Relaxed structures from a DFT study of the aqueous cleavage of the In-Sb bond of InCl2(H2O)-SbH2 (a cluster model of InSb) by H3PO4; 3 further explicit waters

They can include metastable forms and fragments. Learned potentials proposed many of the starting structures.

The reactants' complex (2 Cl, 13 H, 1 In, 8 O, 1 P and 1 Sb atoms, singlet), relaxed in B3LYP-D4 in a continuum of water:
26
pbc="F F F"
O 1.923 -0.109 0.157
In 1.805 -0.942 2.231
Cl 4.231 -1.262 2.493
Cl 1.096 -3.257 1.649
Sb 0.269 0.729 3.841
O -1.678 0.378 0.84
P -1.226 1.645 0.054
O 0.233 1.925 0.048
O -1.844 1.552 -1.388
O -1.975 2.837 0.776
O -0.176 0.909 -3.311
O 0.753 -1.322 -1.974
O -1.206 -1.898 -0.175
H 1.605 -0.677 -0.592
H 1.325 0.693 0.119
H 1.118 0.177 5.234
H -0.897 -0.52 4.025
H -1.475 -0.551 0.419
H -0.618 0.748 -4.161
H -1.2 1.334 -2.134
H 0.491 1.592 -3.493
H -2.936 2.733 0.889
H 0.484 -0.57 -2.552
H 1.143 -1.991 -2.556
H -0.683 -2.412 0.473
H -0.563 -1.741 -0.911

The products' complex (2 Cl, 13 H, 1 In, 8 O, 1 P and 1 Sb atoms, singlet), relaxed in B3LYP-D4 in a continuum of water:
26
pbc="F F F"
O -2.658 1.841 -1.606
In -1.088 1.945 0.037
Cl -0.506 4.188 -0.57
Cl -2.702 1.438 1.767
Sb 3.254 -0.901 -0.466
O -0.204 0.284 -0.902
P -0.809 -0.91 -1.654
O 0.147 -1.292 -2.866
O -0.741 -2.17 -0.714
O -2.17 -0.658 -2.224
O -1.326 -1.683 1.752
O 0.683 1.832 1.416
O 1.082 -0.586 2.482
H -2.646 0.89 -1.933
H -3.567 2.03 -1.316
H 3.169 0.561 -1.359
H 4.915 -1.11 -0.853
H 0.823 0.948 1.863
H 1.07 -1.492 -2.617
H -0.998 -1.99 0.259
H -1.929 -0.918 1.786
H -0.472 -1.334 2.105
H 0.682 2.497 2.124
H 2.783 -1.833 -1.834
H 1.798 -0.95 1.927
H 1.41 -0.627 3.395

An intermediate (2 Cl, 13 H, 1 In, 8 O, 1 P and 1 Sb atoms, singlet), relaxed in B3LYP-D4 in a continuum of water:
26
pbc="F F F"
O -1.726 -3.514 -0.355
In -0.53 -0.624 1.913
Cl 1.336 0.427 3.167
Cl -0.229 -3.027 2.501
Sb -3.043 0.519 1.61
O 1.403 -0.39 -2.323
P 0.201 -0.719 -1.392
O -0.954 0.307 -1.619
O -0.32 -2.075 -1.946
O 0.627 -0.769 0.057
O 2.956 1.46 -1.535
O 1.748 2.471 0.693
O -0.687 2.603 -0.541
H -1.709 -4.448 -0.618
H -1.308 -3.49 0.531
H -3.515 -0.852 0.686
H -3.574 -0.237 3.061
H 2.039 0.362 -2.001
H -0.845 1.233 -1.174
H -0.891 -2.645 -1.311
H 3.827 1.104 -1.302
H 2.586 1.83 -0.694
H 2.112 3.299 1.043
H 1.696 1.864 1.462
H -1.372 2.707 0.138
H 0.172 2.606 -0.049

An intermediate (2 Cl, 13 H, 1 In, 8 O, 1 P and 1 Sb atoms, singlet), relaxed in B3LYP-D4 in a continuum of water:
26
pbc="F F F"
O -0.34 -1.893 0.73
In -1.326 0.128 0.911
Cl -3.503 -0.945 1.397
Cl -0.42 0.334 3.233
Sb -2.374 2.868 0.687
O 2.625 -0.229 -0.528
P 1.419 0.646 -1.065
O 2.118 1.957 -1.648
O 0.525 1.02 0.105
O 0.727 -0.009 -2.226
O 2.093 -1.264 1.863
O -1.823 -0.104 -1.339
O 0.13 -2.653 -1.799
H -0.199 -2.209 -0.209
H 0.561 -1.864 1.13
H -2.41 3.553 -0.859
H -3.953 3.219 1.179
H -0.962 -0.073 -1.834
H 2.624 2.47 -0.994
H 2.73 -1.809 2.352
H 2.482 -0.613 0.386
H 1.695 -0.654 2.514
H -2.222 -0.963 -1.554
H -1.553 4.096 1.51
H 0.898 -3.242 -1.855
H 0.456 -1.768 -2.086
